Relaxed structures from a DFT study of Li on In's site in InP (F-43m)

They can include metastable forms and reference structures, such as a clean host or a free molecule. Learned potentials proposed many of the starting structures, and made any amorphous part.

A periodic cell (In127LiP128, charge -1, net moment 1 μB), relaxed in HSE06:
256
Lattice="-11.8044 11.8044 11.8044 11.8044 -11.8044 11.8044 11.8044 11.8044 -11.8044" pbc="T T T"
In 11.804 8.855 -8.853
In 8.855 11.811 -8.855
P 7.375 7.378 -7.375
P 13.278 7.377 -7.379
P 10.328 10.331 -7.377
P 7.379 13.282 -7.375
In 5.898 5.905 -5.896
In 11.803 5.902 -5.901
In 8.851 8.856 -5.9
In 5.904 11.807 -5.902
P 13.281 4.427 -4.428
P 4.421 7.376 -4.418
P 10.326 7.378 -4.425
P 7.374 10.327 -4.423
P 4.427 13.28 -4.427
In 14.756 5.902 -2.951
In 8.852 11.807 -2.953
In 5.903 14.756 -2.953
In 2.951 17.706 -2.951
In 5.895 2.958 -2.944
In 11.809 2.952 -2.95
In 2.933 5.92 -2.925
In 8.847 5.905 -2.947
In 5.891 8.858 -2.94
In 11.803 8.855 -2.95
In 2.954 11.805 -2.943
P 1.477 1.484 -1.47
P 13.281 1.474 -1.476
P 19.182 1.475 -1.475
P 4.421 4.432 -1.47
P 10.326 4.426 -1.476
P 16.23 4.426 -1.476
P 7.369 7.376 -1.47
P 13.279 7.378 -1.475
P 4.416 10.323 -1.465
P 10.325 10.328 -1.474
P 7.378 13.28 -1.475
P 4.427 16.232 -1.476
P 1.475 19.182 -1.475
P 1.466 7.387 -1.446
In -0.002 0.008 0.002
In 5.898 0.006 0.003
In 11.803 0.001 0
In 17.707 0.001 0.001
In 2.933 2.977 0.018
In 8.847 2.955 0.003
In 14.756 2.951 0
In 5.876 5.92 0.018
In 11.803 5.903 0.001
In 8.845 8.855 0.002
In 0.056 11.766 0.022
In 5.894 11.805 -0.003
In 11.803 11.802 0.002
In 2.954 14.746 -0.003
In 0.001 17.702 0.002
In -0.057 5.96 0.058
In 2.893 8.91 0.057
P 1.475 -1.472 1.475
P 7.376 -1.473 1.476
P 13.278 -1.477 1.475
P 19.183 -1.474 1.478
P -1.475 1.483 1.477
P 4.421 1.484 1.474
P 10.326 1.477 1.476
P 16.227 1.472 1.477
P 7.369 4.432 1.474
P 13.279 4.427 1.476
P 19.176 4.42 1.478
P 1.466 4.456 1.485
P 4.396 7.387 1.485
P 10.325 7.378 1.476
P 7.37 10.328 1.477
P 4.433 13.286 1.478
P 10.327 13.278 1.478
P 1.475 16.225 1.476
P -1.475 19.182 1.477
P -1.443 7.454 1.552
P 1.399 10.297 1.551
In 17.707 2.949 2.949
In 14.759 5.904 2.95
Li 0.05 8.804 2.901
In 2.929 11.765 2.895
In 8.845 11.802 2.95
In 5.903 14.754 2.949
In 2.949 17.702 2.95
In 5.901 -2.95 2.953
In 11.804 -2.951 2.954
In 17.705 -2.949 2.952
In 2.949 0.008 2.953
In 8.851 0.002 2.954
In 14.753 -0.002 2.953
In -0.001 2.973 2.952
In 5.891 2.962 2.956
In 11.803 2.952 2.953
In 8.845 5.904 2.953
In 2.893 5.959 3.008
In 5.879 8.854 2.952
In 11.802 8.854 2.952
In -0.002 14.743 2.953
In -2.953 17.706 2.952
P 7.379 -4.424 4.428
P 13.28 -4.427 4.43
P 4.425 -1.473 4.426
P 10.328 -1.475 4.429
P 16.229 -1.476 4.43
P 1.474 1.482 4.426
P 7.374 1.479 4.425
P 13.277 1.474 4.428
P -1.476 4.442 4.427
P 4.416 4.437 4.421
P 10.325 4.428 4.426
P 16.228 4.423 4.426
P 7.37 7.379 4.425
P 13.28 7.379 4.426
P 1.399 7.453 4.394
P 4.411 10.329 4.427
P 10.326 10.329 4.427
P -4.424 13.277 4.423
P 1.498 13.28 4.412
P 7.376 13.279 4.429
P -1.475 16.231 4.425
P 4.43 16.234 4.426
P -1.56 10.414 4.511
In 5.903 -5.901 5.903
In 11.802 -5.9 5.91
In 8.856 -2.952 5.91
In 2.949 -2.95 5.9
In 14.753 -2.949 5.91
In 0.001 0.007 5.9
In 5.904 0.001 5.905
In 11.805 -0.002 5.91
In 8.852 2.949 5.904
In -2.941 2.964 5.891
In 2.954 2.959 5.903
In 14.755 2.95 5.903
In 0.057 5.924 5.863
In 5.893 5.899 5.903
In 11.803 5.904 5.9
In -2.958 8.8 5.909
In 2.928 8.797 5.863
In 8.845 8.852 5.9
In -5.901 11.801 5.899
In 0.053 11.812 5.909
In 5.889 11.793 5.891
In -2.948 14.754 5.899
In 2.954 14.753 5.897
In 8.851 14.753 5.903
P 7.378 -7.378 7.378
P 13.281 -7.373 7.386
P 4.423 -4.425 7.375
P 10.33 -4.425 7.385
P 1.473 -1.475 7.376
P 7.379 -1.473 7.38
P 13.278 -1.477 7.385
P -1.478 1.477 7.376
P 4.426 1.475 7.378
P 10.326 1.474 7.379
P -4.426 4.425 7.377
P 1.473 4.419 7.384
P 7.378 4.427 7.377
P 13.278 4.43 7.374
P -7.378 7.376 7.376
P -1.461 7.355 7.377
P 4.433 7.38 7.383
P 10.327 7.38 7.376
P -4.424 10.325 7.375
P 1.498 10.314 7.377
P 7.376 10.331 7.376
P -7.375 13.28 7.378
P -1.472 13.277 7.375
P 4.428 13.279 7.377
P -4.427 16.228 7.378
In 2.953 5.899 8.844
In -0.002 8.855 8.841
In 11.799 -8.843 8.864
In 8.853 -5.905 8.862
In 5.903 -2.953 8.852
In 11.803 -2.95 8.876
In 2.95 0.001 8.852
In 8.864 -0.011 8.867
In 0.002 2.949 8.852
In 5.903 2.95 8.854
In 11.806 2.95 8.851
In -2.946 5.899 8.85
In 8.852 5.903 8.852
In -5.904 8.848 8.855
In 5.903 8.851 8.852
In 11.802 8.854 8.854
In -8.856 11.81 8.857
In -2.948 11.801 8.852
In 2.954 11.799 8.851
In 8.851 11.805 8.851
In 5.902 14.754 8.852
P 10.334 -7.367 10.34
P 7.372 -4.424 10.323
P 4.424 -1.476 10.326
P 10.328 -1.475 10.344
P 1.474 1.472 10.332
P 7.378 1.475 10.328
P 13.277 1.482 10.322
P -1.475 4.423 10.332
P 4.427 4.426 10.33
P 10.329 4.43 10.325
P -4.425 7.376 10.329
P 1.475 7.378 10.323
P 7.381 7.379 10.332
P -7.377 10.331 10.328
P -1.475 10.328 10.329
P 4.43 10.328 10.332
P 10.329 10.332 10.33
P -4.427 13.28 10.326
In 8.852 -8.845 11.802
In 5.911 -5.905 11.802
In 2.955 -2.953 11.807
In 8.893 -3.007 11.827
In 5.905 -0.005 11.801
In -2.952 2.95 11.805
In 8.858 2.948 11.801
In 2.951 2.951 11.803
In -5.902 5.901 11.804
In 0.001 5.904 11.8
In 5.902 5.902 11.803
In -8.855 8.854 11.805
In -2.953 8.855 11.804
In 2.949 8.852 11.8
In 8.855 8.855 11.806
P 4.432 -4.426 13.28
P 1.476 -1.477 13.282
P 7.378 -1.49 13.258
P 4.426 1.474 13.278
P 10.343 1.475 13.257
P -4.424 4.43 13.282
P 1.475 4.427 13.28
P 7.379 4.426 13.278
P -7.378 7.378 13.281
P -1.475 7.379 13.28
P 4.426 7.378 13.28
In 8.893 -5.88 14.699
In 8.846 0.007 14.702
In 5.914 -2.949 14.757
In 2.951 0.001 14.757
In -0.002 2.952 14.757
In 5.9 2.952 14.751
In -2.949 5.904 14.757
In 2.95 5.903 14.756
P 7.378 -4.449 16.216
P 4.426 -1.477 16.23
P 1.475 1.477 16.234
P -1.475 4.428 16.234
P 4.427 4.426 16.233
In 5.905 -5.905 17.701
In 2.951 -2.95 17.708
In -0.004 0.002 17.708
In 2.948 2.955 17.713
P 1.475 -1.473 19.184
P -1.474 1.479 19.186

A periodic cell (In127LiP128, charge -2), relaxed in HSE06:
256
Lattice="-11.8044 11.8044 11.8044 11.8044 -11.8044 11.8044 11.8044 11.8044 -11.8044" pbc="T T T"
In 11.86 8.9 -8.9
In 8.9 11.86 -8.9
P 7.381 7.381 -7.381
P 13.274 7.378 -7.378
P 10.33 10.331 -7.4
P 7.377 13.274 -7.378
In 5.907 5.908 -5.908
In 11.809 5.906 -5.906
In 8.868 8.869 -5.923
In 5.906 11.809 -5.906
P 7.378 4.428 -4.428
P 13.279 4.425 -4.425
P 4.427 7.378 -4.428
P 10.327 7.381 -4.431
P 7.38 10.327 -4.431
P 4.424 13.279 -4.425
In 5.89 2.954 -2.954
In 2.953 5.891 -2.954
In 8.854 5.906 -2.956
In 14.76 5.899 -2.95
In 5.905 8.854 -2.956
In 11.807 8.856 -2.96
In 8.855 11.807 -2.96
In 5.899 14.76 -2.95
In 11.805 2.95 -2.949
In 17.727 2.936 -2.936
In 2.949 11.805 -2.949
In 2.936 17.728 -2.936
P 7.369 1.474 -1.474
P 13.283 1.475 -1.474
P 19.204 1.474 -1.474
P 4.427 4.427 -1.47
P 10.327 4.426 -1.475
P 16.235 4.424 -1.477
P 1.474 7.369 -1.474
P 7.379 7.38 -1.475
P 13.279 7.378 -1.477
P 4.426 10.327 -1.475
P 10.33 10.33 -1.478
P 1.474 13.283 -1.474
P 7.378 13.28 -1.477
P 4.424 16.235 -1.477
P 1.474 19.205 -1.474
P 1.413 1.414 -1.413
In 2.905 2.905 -0.056
Li 0 0 0
In 5.872 0 0
In 11.804 0 0
In 17.736 0 0
In 8.844 2.949 -0.003
In 14.764 2.949 0.003
In 0 5.872 0
In 5.898 5.898 -0.005
In 11.804 5.902 0
In 2.949 8.844 -0.003
In 8.855 8.855 -0.001
In 0 11.804 0
In 5.902 11.805 0
In 2.949 14.765 0.003
In 0 17.737 0
P 1.413 -1.413 1.413
P -1.414 1.414 1.413
P 7.368 -1.474 1.474
P 13.283 -1.474 1.474
P 19.204 -1.473 1.474
P 4.404 1.474 1.474
P 10.326 1.474 1.474
P 16.24 1.474 1.474
P 1.474 4.404 1.474
P 7.373 4.424 1.477
P 13.281 4.426 1.475
P -1.474 7.369 1.474
P 4.424 7.374 1.477
P 10.329 7.378 1.477
P 1.474 10.326 1.474
P 7.378 10.329 1.477
P -1.475 13.283 1.474
P 4.426 13.282 1.475
P 1.474 16.24 1.474
P -1.474 19.205 1.474
In 11.805 -2.949 2.949
In 17.727 -2.936 2.936
In 2.905 -0.056 2.905
In 8.844 -0.003 2.949
In 14.764 0.003 2.949
In -0.056 2.905 2.905
In 5.881 2.936 2.936
In 11.803 2.949 2.949
In 2.936 5.881 2.936
In -0.003 8.844 2.949
In -2.95 11.805 2.949
In 2.949 11.804 2.949
In 0.002 14.765 2.949
In -2.936 17.728 2.936
In 5.89 -2.953 2.953
In 17.718 2.954 2.953
In -2.954 5.891 2.953
In 8.848 5.899 2.95
In 14.754 5.906 2.956
In 5.899 8.849 2.95
In 11.801 8.856 2.96
In 8.855 11.802 2.96
In 5.905 14.755 2.956
In 2.953 17.718 2.953
P 7.378 -4.427 4.427
P 13.279 -4.425 4.425
P 4.427 -1.469 4.427
P 10.327 -1.475 4.426
P 16.235 -1.477 4.424
P 1.474 1.474 4.404
P 7.373 1.477 4.424
P 13.282 1.475 4.426
P -1.47 4.427 4.427
P 4.423 4.423 4.423
P 10.33 4.425 4.425
P 16.231 4.428 4.427
P -4.428 7.378 4.427
P 1.477 7.373 4.424
P 7.377 7.377 4.426
P 13.281 7.38 4.431
P -1.475 10.327 4.426
P 4.424 10.33 4.425
P 10.33 10.33 4.436
P -4.425 13.279 4.425
P 1.475 13.282 4.426
P 7.38 13.282 4.431
P -1.477 16.236 4.424
P 4.427 16.231 4.427
In 5.907 -5.907 5.908
In 11.809 -5.906 5.906
In 2.953 -2.953 5.89
In 8.854 -2.956 5.905
In 14.76 -2.95 5.899
In 0 0 5.872
In 5.898 -0.005 5.898
In 11.804 0 5.902
In 2.936 2.936 5.881
In -2.954 2.954 5.89
In 8.848 2.95 5.899
In 14.754 2.956 5.905
In -5.908 5.908 5.907
In -0.005 5.898 5.898
In 5.897 5.897 5.897
In 11.799 5.906 5.906
In 2.95 8.849 5.899
In -2.956 8.854 5.905
In 8.851 8.851 5.914
In -5.906 11.809 5.906
In 0 11.804 5.902
In 5.906 11.8 5.906
In -2.951 14.76 5.899
In 2.955 14.755 5.905
P 7.381 -7.381 7.381
P 13.274 -7.377 7.377
P 4.427 -4.427 7.378
P 10.327 -4.431 7.38
P 1.474 -1.474 7.369
P 7.379 -1.474 7.38
P 13.279 -1.477 7.378
P -1.474 1.474 7.369
P 4.424 1.477 7.373
P 10.329 1.478 7.378
P -4.428 4.428 7.378
P 1.477 4.424 7.373
P 7.377 4.426 7.377
P 13.281 4.431 7.38
P -7.381 7.381 7.381
P -1.475 7.38 7.38
P 4.426 7.377 7.377
P 10.335 7.378 7.378
P -4.431 10.327 7.38
P 1.477 10.329 7.378
P 7.377 10.335 7.378
P -7.378 13.274 7.377
P -1.478 13.28 7.378
P 4.431 13.282 7.38
In 2.949 -0.003 8.844
In -0.003 2.949 8.844
In 5.899 2.95 8.849
In 2.95 5.899 8.849
In 11.86 -8.899 8.899
In 8.868 -5.923 8.868
In 5.905 -2.956 8.854
In 11.807 -2.96 8.855
In 8.855 -0.001 8.855
In 11.801 2.96 8.855
In -2.956 5.906 8.854
In 8.851 5.914 8.851
In -5.923 8.868 8.868
In -0.001 8.855 8.855
In 5.914 8.851 8.851
In 11.749 8.9 8.9
In 8.9 11.749 8.9
In -2.96 11.807 8.855
In 2.96 11.802 8.855
In -8.9 11.86 8.9
P 10.331 -7.4 10.331
P 7.38 -4.431 10.327
P 4.426 -1.475 10.327
P 10.33 -1.478 10.33
P 1.474 1.475 10.326
P 7.378 1.478 10.329
P -1.476 4.426 10.327
P 4.424 4.425 10.33
P 10.33 4.436 10.33
P -4.431 7.38 10.327
P 1.477 7.378 10.329
P 7.378 7.378 10.335
P -7.4 10.331 10.331
P -1.479 10.33 10.33
P 4.435 10.33 10.33
P 10.391 10.391 10.391
In 8.9 8.9 11.749
In 5.906 -5.906 11.809
In 8.855 -2.96 11.807
In 2.949 -2.949 11.805
In 0 0 11.804
In 5.902 0 11.804
In -2.95 2.949 11.805
In 2.949 2.95 11.804
In 8.855 2.96 11.801
In -5.906 5.906 11.809
In 0 5.902 11.804
In 5.906 5.906 11.799
In -2.96 8.856 11.807
In 2.96 8.856 11.802
In 8.9 -8.9 11.86
In -8.9 8.9 11.86
P 7.377 -7.377 13.274
P 4.424 -4.425 13.279
P 1.474 -1.474 13.283
P 7.378 -1.477 13.279
P -1.475 1.475 13.283
P 4.426 1.475 13.282
P -4.425 4.425 13.279
P 1.475 4.426 13.282
P 7.38 4.431 13.281
P -7.378 7.378 13.274
P -1.478 7.378 13.28
P 4.431 7.38 13.281
In 5.899 -2.95 14.76
In 2.949 0.003 14.764
In 0.003 2.949 14.764
In 5.905 2.956 14.755
In -2.951 5.899 14.76
In 2.955 5.906 14.755
P 4.424 -1.477 16.235
P 1.474 1.474 16.24
P -1.477 4.424 16.235
P 4.427 4.428 16.231
In 2.936 -2.936 17.728
In 0 0 17.737
In -2.936 2.936 17.728
In 2.953 2.954 17.718
P 1.474 -1.473 19.204
P -1.474 1.474 19.205

A periodic cell (In127LiP128, charge -1, net moment 1 μB), relaxed in DD-r2SCAN (10.3% exact exchange):
256
Lattice="-11.784 11.784 11.784 11.784 -11.784 11.784 11.784 11.784 -11.784" pbc="T T T"
In 11.784 8.839 -8.838
In 8.84 11.791 -8.84
P 7.363 7.364 -7.363
P 10.311 10.313 -7.365
P 7.366 13.258 -7.363
In 5.888 5.894 -5.887
In 11.782 5.89 -5.891
In 8.837 8.841 -5.891
In 5.894 11.786 -5.892
P 4.414 7.362 -4.411
P 10.309 7.364 -4.418
P 16.199 7.366 -4.423
P 7.361 10.308 -4.416
P 4.419 13.256 -4.42
In 5.886 2.951 -2.941
In 2.929 5.909 -2.921
In 8.833 5.894 -2.943
In 14.731 5.891 -2.947
In 5.882 8.842 -2.936
In 11.783 8.839 -2.945
In 2.948 11.784 -2.938
In 8.837 11.786 -2.948
In 5.894 14.73 -2.948
In 2.946 17.674 -2.947
P 1.475 1.48 -1.469
P 19.149 1.472 -1.473
P 4.414 4.424 -1.468
P 10.309 4.417 -1.475
P 16.202 4.418 -1.474
P 7.357 7.362 -1.469
P 13.257 7.365 -1.473
P 4.408 10.305 -1.463
P 10.308 10.31 -1.472
P 7.365 13.256 -1.473
P 4.42 16.204 -1.474
P 1.472 19.148 -1.473
P 1.464 7.373 -1.444
In -0.002 0.007 0.002
In 5.888 0.005 0.002
In 11.782 0 -0.001
In 17.677 0 0
In 8.833 2.949 0.002
In 14.731 2.945 -0.001
In 2.929 2.97 0.017
In 5.867 5.909 0.017
In 11.784 5.892 0
In 8.83 8.839 0.002
In 0.056 11.746 0.023
In 5.883 11.784 -0.003
In 11.783 11.781 0.002
In 2.949 14.72 -0.003
In 0.002 17.671 0.002
In -0.056 5.949 0.057
In 2.889 8.893 0.057
P 1.474 -1.47 1.472
P 7.363 -1.471 1.473
P 19.15 -1.472 1.475
P -1.472 1.48 1.474
P 4.414 1.48 1.47
P 10.309 1.474 1.473
P 16.199 1.469 1.474
P 1.464 4.448 1.482
P 7.357 4.423 1.47
P 13.257 4.419 1.473
P 19.142 4.411 1.475
P -1.442 7.439 1.547
P 4.389 7.373 1.482
P 10.308 7.364 1.472
P 1.398 10.279 1.547
P 7.358 10.309 1.474
P 4.426 13.263 1.475
P 10.31 13.255 1.475
P 1.473 16.196 1.473
P -1.472 19.148 1.474
In 5.891 -2.946 2.948
In 11.784 -2.946 2.948
In 17.675 -2.945 2.947
In 2.944 0.007 2.947
In 8.836 0.001 2.949
In 14.728 -0.003 2.947
In 11.783 2.947 2.948
In 17.676 2.944 2.944
In -0.002 2.969 2.947
In 8.83 5.893 2.947
In 14.735 5.894 2.944
Li 0.038 8.8 2.908
In 5.869 8.839 2.947
In 11.782 8.838 2.946
In 2.923 11.746 2.89
In 8.831 11.781 2.944
In -0.001 14.715 2.947
In 5.894 14.729 2.944
In -2.947 17.675 2.947
In 2.944 17.671 2.944
In 5.882 2.956 2.95
In 2.889 5.949 3.001
P 7.366 -4.417 4.42
P 13.258 -4.42 4.422
P 4.418 -1.471 4.418
P 10.311 -1.473 4.421
P 16.202 -1.474 4.422
P 1.472 1.48 4.417
P 7.361 1.476 4.417
P 13.254 1.471 4.42
P -1.474 4.435 4.419
P 4.408 4.429 4.413
P 10.308 4.42 4.418
P 16.201 4.416 4.418
P 1.398 7.439 4.387
P 7.358 7.366 4.417
P 13.258 7.366 4.417
P 4.402 10.311 4.419
P 10.309 10.311 4.419
P -4.414 13.251 4.413
P 1.493 13.254 4.406
P 7.363 13.255 4.421
P -1.471 16.201 4.417
P 4.422 16.205 4.418
P 1.471 19.148 4.417
P -1.528 10.366 4.474
In 5.893 -5.892 5.893
In 11.782 -5.891 5.9
In 2.944 -2.945 5.89
In 8.84 -2.948 5.899
In 14.728 -2.945 5.9
In 0.001 0.007 5.889
In 5.894 0 5.894
In 11.785 -0.003 5.899
In 8.837 2.943 5.894
In 14.729 2.945 5.893
In -2.935 2.959 5.881
In 2.948 2.954 5.893
In -5.888 5.889 5.886
In 0.056 5.915 5.854
In 5.883 5.889 5.893
In 11.783 5.894 5.89
In -2.941 8.797 5.886
In 2.923 8.782 5.854
In 8.831 8.836 5.889
In -5.888 11.779 5.887
In 0.041 11.778 5.886
In 5.878 11.772 5.881
In -2.942 14.725 5.888
In 2.948 14.725 5.886
In 8.836 14.727 5.892
P 7.365 -7.366 7.364
P 13.259 -7.361 7.373
P 10.312 -4.418 7.372
P 1.47 -1.472 7.363
P 7.366 -1.471 7.367
P 13.256 -1.475 7.372
P -1.476 1.474 7.363
P 4.419 1.472 7.364
P 10.308 1.471 7.367
P -4.418 4.417 7.364
P 1.47 4.411 7.371
P 7.365 4.419 7.364
P 13.255 4.422 7.361
P -1.461 7.345 7.363
P -7.365 7.362 7.363
P 4.426 7.367 7.371
P 10.31 7.367 7.363
P -4.414 10.305 7.36
P 1.493 10.298 7.363
P 7.363 10.313 7.363
P -7.361 13.256 7.364
P -1.467 13.251 7.36
P 4.42 13.256 7.364
P -4.418 16.199 7.364
P 1.475 16.202 7.363
In 11.78 -8.828 8.848
In 8.837 -5.895 8.846
In 5.892 -2.948 8.836
In 2.945 0 8.837
In 0.002 2.944 8.837
In 5.894 2.944 8.838
In 11.786 2.945 8.836
In -2.94 5.89 8.833
In 2.949 5.889 8.829
In 8.837 5.892 8.837
In -5.891 8.832 8.837
In -0.001 8.838 8.823
In 5.894 8.836 8.837
In 11.782 8.838 8.839
In -8.84 11.789 8.841
In -2.942 11.779 8.834
In 2.948 11.778 8.833
In 8.836 11.784 8.836
In 0.006 14.729 8.837
In 5.891 14.728 8.836
In 11.782 -2.945 8.861
In 8.849 -0.011 8.852
P 10.316 -7.355 10.321
P 7.358 -4.417 10.303
P 4.416 -1.474 10.308
P 10.31 -1.473 10.327
P 1.471 1.469 10.314
P 7.366 1.472 10.31
P 13.254 1.479 10.303
P -1.473 4.416 10.313
P 4.419 4.418 10.312
P 10.311 4.421 10.308
P -4.417 7.362 10.31
P 1.473 7.365 10.305
P 7.369 7.366 10.314
P -7.363 10.312 10.309
P -1.471 10.309 10.31
P 4.422 10.31 10.313
P 10.312 10.313 10.312
P -4.419 13.256 10.307
P 1.475 13.254 10.311
In 8.837 -8.83 11.781
In 5.901 -5.895 11.781
In 8.875 -3.002 11.807
In 2.951 -2.948 11.786
In 5.896 -0.006 11.782
In -2.947 2.945 11.784
In 2.946 2.945 11.783
In 8.844 2.941 11.782
In -5.892 5.89 11.783
In 0.002 5.894 11.779
In 5.892 5.891 11.783
In -8.838 8.838 11.784
In -2.947 8.839 11.783
In 2.944 8.836 11.779
In 8.84 8.839 11.786
P 7.367 -1.486 13.237
P 10.323 1.47 13.237
P 4.425 -4.419 13.257
P 1.474 -1.475 13.258
P 4.419 1.47 13.255
P -4.415 4.422 13.258
P 1.472 4.419 13.257
P 7.367 4.418 13.255
P -7.366 7.364 13.257
P -1.472 7.366 13.256
P 4.418 7.365 13.257
P 1.471 10.309 13.256
In 8.875 -5.869 14.674
In 5.906 -2.945 14.731
In 2.947 0 14.731
In 8.843 -0.006 14.689
In -0.002 2.947 14.731
In 5.893 2.945 14.724
In -2.944 5.894 14.731
In 2.946 5.892 14.73
P 7.367 -4.439 16.19
P 4.42 -1.475 16.201
P 1.473 1.474 16.205
P -1.472 4.42 16.206
P 4.421 4.417 16.204
In 2.947 -2.945 17.677
In -0.003 0.001 17.677
In 2.944 2.949 17.681
P 1.473 -1.471 19.15
P -1.471 1.476 19.152
